Relaxed structures: F-43m InAs(100) on R-3m CaGa2As2(11-20)

6 cells of InAs(100) on 2 of CaGa2As2(11-20), with [011] along [1-10-1]; the film is strained by +4.2% and −1.4% in the plane and −1.6% along its normal. The learned potential PET-MAD placed the film on the substrate, for up to three pairs of terminations. DFT then relaxed up to 6 Å on each side of the interface, with the rest of the substrate held and the rest of the film rigid, and the same atoms of each slab alone.

The interface (96 As, 24 Ca, 48 Ga and 48 In atoms), relaxed in r2SCAN+rVV10:
216
Lattice="2.2956 8.2967 0 -13.7736 0 0 0 0 60.48" pbc="T T F"
As -8.13 1.868 7.323
As -1.244 1.868 7.323
As -10.244 6.44 7.314
As -3.357 6.44 7.314
Ca -10.333 0.003 7.538
Ca -3.446 0.003 7.538
Ga -6.114 2.981 7.795
Ga 0.772 2.981 7.795
Ga -12.251 5.299 7.781
Ga -5.364 5.299 7.781
Ca -6.89 0 9.32
Ca -0.003 0 9.32
Ga -9.244 5.369 9.344
Ga -2.357 5.369 9.344
As -11.467 1.905 9.423
As -4.58 1.905 9.423
Ga -9.12 2.933 9.351
Ga -2.233 2.933 9.351
As -6.891 6.387 9.409
As -0.004 6.387 9.409
As -8.052 1.905 11.418
As -1.165 1.905 11.418
Ga -12.666 2.927 11.43
Ga -5.779 2.927 11.43
Ga -5.703 5.376 11.425
Ga 1.184 5.376 11.425
As -10.313 6.39 11.415
As -3.426 6.39 11.415
Ca -8.035 8.291 11.427
Ca -1.148 8.291 11.427
Ca -6.887 0 13.393
Ca 0 0 13.393
As -11.478 1.917 13.393
As -4.591 1.917 13.393
Ga -9.182 2.937 13.393
Ga -2.296 2.937 13.393
Ga -9.182 5.36 13.393
Ga -2.296 5.36 13.393
As -6.887 6.379 13.393
As 0 6.379 13.393
Ca -10.33 0 15.381
Ca -3.443 0 15.381
As -8.035 1.917 15.381
As -1.148 1.917 15.381
Ga -12.626 2.937 15.381
Ga -5.739 2.937 15.381
Ga -5.739 5.36 15.381
Ga 1.148 5.36 15.381
As -10.33 6.379 15.381
As -3.443 6.379 15.381
Ca -6.887 0 17.369
Ca 0 0 17.369
As -11.478 1.917 17.369
As -4.591 1.917 17.369
Ga -9.182 2.937 17.369
Ga -2.296 2.937 17.369
Ga -9.182 5.36 17.369
Ga -2.296 5.36 17.369
As -6.887 6.379 17.369
As 0 6.379 17.369
Ca -10.33 0 19.357
Ca -3.443 0 19.357
As -8.035 1.917 19.357
As -1.148 1.917 19.357
Ga -12.626 2.937 19.357
Ga -5.739 2.937 19.357
Ga -5.739 5.36 19.357
Ga 1.148 5.36 19.357
As -10.33 6.379 19.357
As -3.443 6.379 19.357
Ca -6.887 0 21.345
Ca 0 0 21.345
As -11.478 1.917 21.345
As -4.591 1.917 21.345
Ga -9.182 2.937 21.345
Ga -2.296 2.937 21.345
Ga -9.182 5.36 21.345
Ga -2.296 5.36 21.345
As -6.887 6.379 21.345
As 0 6.379 21.345
Ca -10.33 0 23.334
Ca -3.443 0 23.334
As -8.035 1.917 23.334
As -1.148 1.917 23.334
Ga -12.626 2.937 23.334
Ga -5.739 2.937 23.334
Ga -5.739 5.36 23.334
Ga 1.148 5.36 23.334
As -10.33 6.379 23.334
As -3.443 6.379 23.334
As -0.044 6.454 25.248
As -11.504 1.939 25.281
As -4.57 1.878 25.288
Ga -9.217 2.956 25.254
Ga -9.146 5.386 25.337
As -6.836 6.335 25.328
Ca -4.539 8.219 25.334
Ca -0.024 0.037 25.356
Ga -2.288 2.919 25.4
Ga -2.328 5.382 25.432
Ca -10.317 0.001 27.2
As -7.973 1.869 27.215
Ga -12.711 3.107 27.16
Ga 1.149 5.527 27.182
Ga -5.662 2.845 27.285
As -10.323 6.408 27.338
Ga -5.751 5.289 27.388
Ca -1.122 8.281 27.372
As -1.118 1.916 27.457
As -3.464 6.402 27.549
Ga -9.374 3.068 28.733
As -11.475 1.964 28.955
As -7.04 6.472 29.167
As 0.268 6.347 29.308
As -4.64 1.922 29.375
Ga -2.427 2.963 29.431
Ga -1.937 5.329 29.444
Ga -9.229 5.365 29.38
Ca -7.002 0.189 29.475
Ca -11.275 8.248 29.56
In -1.009 8.285 30.858
In -11.489 2.845 31.399
In -6.111 5.537 31.41
As -10.605 5.26 31.807
As -2.199 2.122 31.907
As -6.764 3.102 31.871
As -1.735 6.059 32.014
As -12.099 0.447 32.174
As -5.369 7.862 32.255
In -4.522 2.746 33.317
In 0.688 5.637 33.255
In -8.653 4.171 33.465
In -9.91 0.017 33.617
In -0.293 1.373 33.656
In -3.467 6.951 33.797
As 0.27 3.576 34.986
As 1.32 7.544 35.032
As -5.058 0.806 35.084
As -9.341 2.146 35.051
As -4.021 4.734 35.064
As -8.187 6.213 35.083
In -3.023 0.016 36.518
In -7.232 1.399 36.518
In -11.44 2.782 36.518
In -1.875 4.165 36.518
In -6.084 5.547 36.518
In -10.293 6.93 36.518
As -12.015 0.708 38.043
As -2.45 2.09 38.043
As -6.658 3.473 38.043
As -10.867 4.856 38.043
As -1.302 6.239 38.043
As -5.51 7.622 38.043
In -9.91 0.016 39.513
In -0.345 1.399 39.513
In -4.553 2.782 39.513
In -8.762 4.165 39.513
In 0.803 5.547 39.513
In -3.406 6.93 39.513
As -5.128 0.708 41.038
As -9.336 2.09 41.038
As 0.229 3.473 41.038
As -3.98 4.856 41.038
As -8.189 6.239 41.038
As 1.377 7.622 41.038
In -3.023 0.016 42.507
In -7.232 1.399 42.507
In -11.44 2.782 42.507
In -1.875 4.165 42.507
In -6.084 5.547 42.507
In -10.293 6.93 42.507
As -12.015 0.708 44.032
As -2.45 2.09 44.032
As -6.658 3.473 44.032
As -10.867 4.856 44.032
As -1.302 6.239 44.032
As -5.51 7.622 44.032
In -9.91 0.016 45.502
In -0.345 1.399 45.502
In -4.553 2.782 45.502
In -8.762 4.165 45.502
In 0.803 5.547 45.502
In -3.406 6.93 45.502
As -5.128 0.708 47.027
As -9.336 2.09 47.027
As 0.229 3.473 47.027
As -3.98 4.856 47.027
As -8.189 6.239 47.027
As 1.377 7.622 47.027
In -3.023 0.016 48.496
In -7.232 1.399 48.496
In -11.44 2.782 48.496
In -1.875 4.165 48.496
In -6.084 5.547 48.496
In -10.293 6.93 48.496
As -12.024 0.707 50.014
As -2.437 2.091 50.012
As -6.668 3.473 50.014
As -10.854 4.856 50.012
As -1.311 6.238 50.014
As -5.498 7.622 50.012
In -9.907 0.021 51.473
In -0.343 1.402 51.521
In -4.55 2.787 51.473
In -8.76 4.168 51.521
In 0.806 5.552 51.473
In -3.404 6.933 51.521
As -4.841 0.65 53.101
As -9.606 2.155 53.102
As 0.515 3.416 53.101
As -4.25 4.921 53.102
As -7.902 6.181 53.101
As 1.106 7.686 53.102
In -7.227 1.392 53.186
In -1.871 4.158 53.186
In -10.288 6.923 53.186

The strained slab of F-43m InAs(100) alone (48 As and 48 In atoms), relaxed in r2SCAN+rVV10:
96
Lattice="2.2956 8.2967 0 -13.7736 0 0 0 0 34.56" pbc="T T F"
In -3.002 0.019 6.509
In -11.421 2.785 6.51
In -6.064 5.55 6.512
As -12.111 0.389 6.697
As -2.315 2.415 6.696
As -6.753 3.154 6.699
As -10.733 5.181 6.697
As -1.397 5.92 6.696
As -5.376 7.947 6.699
In -9.892 0.019 8.256
In -0.326 1.402 8.295
In -4.533 2.784 8.256
In -8.744 4.168 8.295
In 0.822 5.55 8.256
In -3.385 6.933 8.295
As -5.1 0.718 9.821
As -9.325 2.085 9.821
As 0.257 3.484 9.821
As -3.969 4.851 9.821
As -8.161 6.249 9.821
As 1.387 7.617 9.821
In -3.004 0.019 11.284
In -7.212 1.402 11.284
In -11.421 2.785 11.284
In -1.856 4.168 11.284
In -6.064 5.551 11.284
In -10.273 6.933 11.284
As -11.995 0.711 12.809
As -2.43 2.094 12.809
As -6.639 3.477 12.809
As -10.847 4.859 12.809
As -1.282 6.242 12.809
As -5.491 7.625 12.809
In -9.89 0.019 14.279
In -0.326 1.402 14.279
In -4.534 2.785 14.279
In -8.743 4.168 14.279
In 0.822 5.551 14.279
In -3.386 6.933 14.279
As -5.108 0.711 15.804
As -9.317 2.094 15.804
As 0.248 3.477 15.804
As -3.96 4.859 15.804
As -8.169 6.242 15.804
As 1.396 7.625 15.804
In -3.004 0.019 17.273
In -7.212 1.402 17.273
In -11.421 2.785 17.273
In -1.856 4.168 17.273
In -6.064 5.551 17.273
In -10.273 6.933 17.273
As -11.995 0.711 18.798
As -2.43 2.094 18.798
As -6.639 3.477 18.798
As -10.847 4.859 18.798
As -1.282 6.242 18.798
As -5.491 7.625 18.798
In -9.89 0.019 20.268
In -0.326 1.402 20.268
In -4.534 2.785 20.268
In -8.743 4.168 20.268
In 0.822 5.551 20.268
In -3.386 6.933 20.268
As -5.108 0.711 21.793
As -9.317 2.094 21.793
As 0.248 3.477 21.793
As -3.96 4.859 21.793
As -8.169 6.242 21.793
As 1.396 7.625 21.793
In -3.004 0.019 23.262
In -7.212 1.402 23.262
In -11.421 2.785 23.262
In -1.856 4.168 23.262
In -6.064 5.551 23.262
In -10.273 6.933 23.262
As -12.005 0.711 24.78
As -2.417 2.094 24.778
As -6.648 3.476 24.78
As -10.835 4.86 24.778
As -1.292 6.242 24.78
As -5.478 7.625 24.778
In -9.887 0.024 26.239
In -4.531 2.79 26.239
In 0.826 5.556 26.239
In -0.324 1.405 26.287
In -8.741 4.171 26.287
In -3.384 6.937 26.287
As -4.822 0.653 27.867
As -9.587 2.158 27.868
As 0.534 3.419 27.867
As -4.231 4.924 27.868
As -7.883 6.184 27.867
As 1.126 7.689 27.868
In -7.208 1.395 27.952
In -1.851 4.161 27.952
In -10.269 6.926 27.952

The interface (96 As, 24 Ca, 48 Ga and 48 In atoms), relaxed in r2SCAN+rVV10:
216
Lattice="2.2956 8.2967 0 -13.7736 0 0 0 0 60.48" pbc="T T F"
As -8.13 1.868 6.512
As -1.244 1.868 6.512
As -10.244 6.44 6.502
As -3.357 6.44 6.502
Ca -10.333 0.003 6.727
Ca -3.446 0.003 6.727
Ga -6.114 2.981 6.984
Ga 0.772 2.981 6.984
Ga -12.251 5.299 6.97
Ga -5.364 5.299 6.97
Ca -6.89 0 8.508
Ca -0.003 0 8.508
Ga -9.12 2.933 8.54
Ga -2.233 2.933 8.54
Ga -9.244 5.369 8.532
Ga -2.357 5.369 8.532
As -11.467 1.905 8.612
As -4.58 1.905 8.612
As -6.891 6.387 8.597
As -0.004 6.387 8.597
As -8.052 1.905 10.606
As -1.165 1.905 10.606
Ga -12.666 2.927 10.619
Ga -5.779 2.927 10.619
Ga -5.703 5.376 10.613
Ga 1.184 5.376 10.613
As -10.313 6.39 10.604
As -3.426 6.39 10.604
Ca -8.035 8.291 10.616
Ca -1.148 8.291 10.616
Ca -6.887 0 12.582
Ca 0 0 12.582
As -11.478 1.917 12.582
As -4.591 1.917 12.582
Ga -9.182 2.937 12.582
Ga -2.296 2.937 12.582
Ga -9.182 5.36 12.582
Ga -2.296 5.36 12.582
As -6.887 6.379 12.582
As 0 6.379 12.582
Ca -10.33 0 14.57
Ca -3.443 0 14.57
As -8.035 1.917 14.57
As -1.148 1.917 14.57
Ga -12.626 2.937 14.57
Ga -5.739 2.937 14.57
Ga -5.739 5.36 14.57
Ga 1.148 5.36 14.57
As -10.33 6.379 14.57
As -3.443 6.379 14.57
Ca -6.887 0 16.558
Ca 0 0 16.558
As -11.478 1.917 16.558
As -4.591 1.917 16.558
Ga -9.182 2.937 16.558
Ga -2.296 2.937 16.558
Ga -9.182 5.36 16.558
Ga -2.296 5.36 16.558
As -6.887 6.379 16.558
As 0 6.379 16.558
Ca -10.33 0 18.546
Ca -3.443 0 18.546
As -8.035 1.917 18.546
As -1.148 1.917 18.546
Ga -12.626 2.937 18.546
Ga -5.739 2.937 18.546
Ga -5.739 5.36 18.546
Ga 1.148 5.36 18.546
As -10.33 6.379 18.546
As -3.443 6.379 18.546
Ca -6.887 0 20.534
Ca 0 0 20.534
As -11.478 1.917 20.534
As -4.591 1.917 20.534
Ga -9.182 2.937 20.534
Ga -2.296 2.937 20.534
Ga -9.182 5.36 20.534
Ga -2.296 5.36 20.534
As -6.887 6.379 20.534
As 0 6.379 20.534
Ca -10.33 0 22.522
Ca -3.443 0 22.522
As -8.035 1.917 22.522
As -1.148 1.917 22.522
Ga -12.626 2.937 22.522
Ga -5.739 2.937 22.522
Ga -5.739 5.36 22.522
Ga 1.148 5.36 22.522
As -10.33 6.379 22.522
As -3.443 6.379 22.522
Ca -6.949 0.078 24.476
As -11.46 1.902 24.539
As -4.579 1.882 24.498
Ga -9.188 2.937 24.529
Ga -2.302 2.911 24.495
Ga -2.285 5.346 24.477
Ga -9.19 5.368 24.503
As 0.008 6.345 24.494
As -6.916 6.396 24.531
Ca -11.456 8.293 24.49
As -3.541 6.464 26.329
As -1.097 1.908 26.47
As -8.045 1.96 26.542
Ga -5.733 2.897 26.491
Ga -5.741 5.314 26.485
Ga 1.075 5.331 26.531
As -10.393 6.351 26.465
Ca -1.135 8.138 26.491
Ga -12.529 2.9 26.597
Ca -10.363 -0.001 26.7
Ga -2.26 3.263 28.157
As -4.363 1.9 28.294
Ca -0.014 0.005 28.431
Ca -4.695 8.198 28.393
Ga -9.185 5.412 28.457
Ga -2.634 5.681 28.477
As -6.835 6.289 28.48
Ga -9.121 2.923 28.628
As -0.079 6.149 28.611
As -11.432 2.004 28.708
As -0.533 4.077 29.88
As -9.541 7.167 30.134
As -5.344 1.151 30.325
In -7.745 2.333 30.914
In -12.138 3.273 31.081
In -2.587 5.206 31.172
In -7.165 6.503 31.193
In -2.975 0.638 31.481
In 2.078 7.774 31.605
As -8.431 0.236 32.573
As -3.057 3.022 32.71
As -7.315 4.296 32.662
As -11.61 5.388 32.743
As -12.705 1.423 32.874
As -1.937 7.07 32.892
In -10.498 0.784 34.203
In -1.031 2.26 34.243
In -5.202 3.564 34.176
In -9.417 4.947 34.192
In -4.14 7.744 34.2
In 0.14 6.263 34.266
As -1.581 0.112 35.751
As -5.79 1.494 35.751
As -9.998 2.877 35.751
As -0.433 4.26 35.751
As -4.642 5.643 35.751
As -8.851 7.025 35.751
In -3.685 0.803 37.221
In -7.894 2.186 37.221
In -12.102 3.568 37.221
In -2.537 4.951 37.221
In -6.746 6.334 37.221
In -10.955 7.717 37.221
As -8.468 0.112 38.746
As -12.677 1.494 38.746
As -3.112 2.877 38.746
As -7.32 4.26 38.746
As -11.529 5.643 38.746
As -1.964 7.025 38.746
In -10.572 0.803 40.215
In -1.007 2.186 40.215
In -5.216 3.568 40.215
In -9.424 4.951 40.215
In 0.141 6.334 40.215
In -4.068 7.717 40.215
As -1.581 0.112 41.74
As -5.79 1.494 41.74
As -9.998 2.877 41.74
As -0.433 4.26 41.74
As -4.642 5.643 41.74
As -8.851 7.025 41.74
In -3.685 0.803 43.209
In -7.894 2.186 43.209
In -12.102 3.568 43.209
In -2.537 4.951 43.209
In -6.746 6.334 43.209
In -10.955 7.717 43.209
As -8.468 0.112 44.735
As -12.677 1.494 44.735
As -3.112 2.877 44.735
As -7.32 4.26 44.735
As -11.529 5.643 44.735
As -1.964 7.025 44.735
In -10.572 0.803 46.204
In -1.007 2.186 46.204
In -5.216 3.568 46.204
In -9.424 4.951 46.204
In 0.141 6.334 46.204
In -4.068 7.717 46.204
As -1.581 0.112 47.729
As -5.79 1.494 47.729
As -9.998 2.877 47.729
As -0.433 4.26 47.729
As -4.642 5.643 47.729
As -8.851 7.025 47.729
In -3.704 0.823 49.185
In -7.872 2.175 49.184
In -12.122 3.588 49.185
In -2.516 4.941 49.184
In -6.765 6.354 49.185
In -10.933 7.707 49.184
As -12.675 1.499 50.715
As -7.318 4.264 50.715
As -1.962 7.03 50.715
As -8.473 0.117 50.758
As -3.116 2.883 50.758
As -11.533 5.648 50.758
In -10.433 1.291 52.131
In -1.151 1.705 52.118
In -5.077 4.056 52.131
In -9.568 4.471 52.118
In 0.28 6.822 52.131
In -4.212 7.236 52.118
As -1.577 0.12 54.048
As -9.994 2.885 54.048
As -4.638 5.651 54.048

The strained slab of F-43m InAs(100) alone (48 As and 48 In atoms), relaxed in r2SCAN+rVV10:
96
Lattice="2.2956 8.2967 0 -13.7736 0 0 0 0 38.4" pbc="T T F"
As -9.362 6.983 6.86
As -0.95 3.576 7.164
As -4.736 0.199 7.997
In -2.165 1.256 8.154
In -11.293 7.807 8.404
In -7.694 6.609 8.678
In 0.987 3.567 8.928
In -6.725 1.759 9.064
In -2.187 4.822 9.067
As -7.255 4.234 10.001
As -11.586 5.634 10.047
As -8.514 0.05 10.098
As -2.067 7.21 10.093
As -12.679 1.318 10.234
As -3.112 2.766 10.324
In -9.453 4.886 11.572
In 0.189 6.348 11.626
In -10.541 0.811 11.673
In -0.953 2.162 11.715
In -5.243 3.578 11.678
In -4.183 7.681 11.677
As -1.601 0.101 13.195
As -5.809 1.483 13.195
As -10.018 2.866 13.195
As -0.453 4.249 13.195
As -4.661 5.632 13.195
As -8.87 7.014 13.195
In -3.705 0.792 14.665
In -7.913 2.175 14.665
In -12.122 3.557 14.665
In -2.557 4.94 14.665
In -6.765 6.323 14.665
In -10.974 7.706 14.665
As -8.488 0.101 16.19
As -12.696 1.483 16.19
As -3.131 2.866 16.19
As -7.34 4.249 16.19
As -11.548 5.632 16.19
As -1.983 7.014 16.19
In -10.591 0.792 17.659
In -1.026 2.175 17.659
In -5.235 3.557 17.659
In -9.444 4.94 17.659
In 0.121 6.323 17.659
In -4.087 7.706 17.659
As -1.601 0.101 19.184
As -5.809 1.483 19.184
As -10.018 2.866 19.184
As -0.453 4.249 19.184
As -4.661 5.632 19.184
As -8.87 7.014 19.184
In -3.705 0.792 20.654
In -7.913 2.175 20.654
In -12.122 3.557 20.654
In -2.557 4.94 20.654
In -6.765 6.323 20.654
In -10.974 7.706 20.654
As -8.488 0.101 22.179
As -12.696 1.483 22.179
As -3.131 2.866 22.179
As -7.34 4.249 22.179
As -11.548 5.632 22.179
As -1.983 7.014 22.179
In -10.591 0.792 23.648
In -1.026 2.175 23.648
In -5.235 3.557 23.648
In -9.444 4.94 23.648
In 0.121 6.323 23.648
In -4.087 7.706 23.648
As -1.601 0.101 25.173
As -5.809 1.483 25.173
As -10.018 2.866 25.173
As -0.453 4.249 25.173
As -4.661 5.632 25.173
As -8.87 7.014 25.173
In -3.724 0.811 26.629
In -7.892 2.164 26.628
In -12.141 3.577 26.629
In -2.535 4.93 26.628
In -6.785 6.343 26.629
In -10.953 7.696 26.628
As -8.492 0.106 28.202
As -12.694 1.488 28.159
As -3.135 2.872 28.202
As -7.338 4.253 28.159
As -11.553 5.637 28.202
As -1.981 7.019 28.159
In -10.453 1.28 29.575
In -1.17 1.694 29.562
In -5.096 4.045 29.575
In -9.588 4.46 29.562
In 0.26 6.811 29.575
In -4.231 7.225 29.562
As -1.597 0.109 31.492
As -10.014 2.874 31.492
As -4.657 5.64 31.492
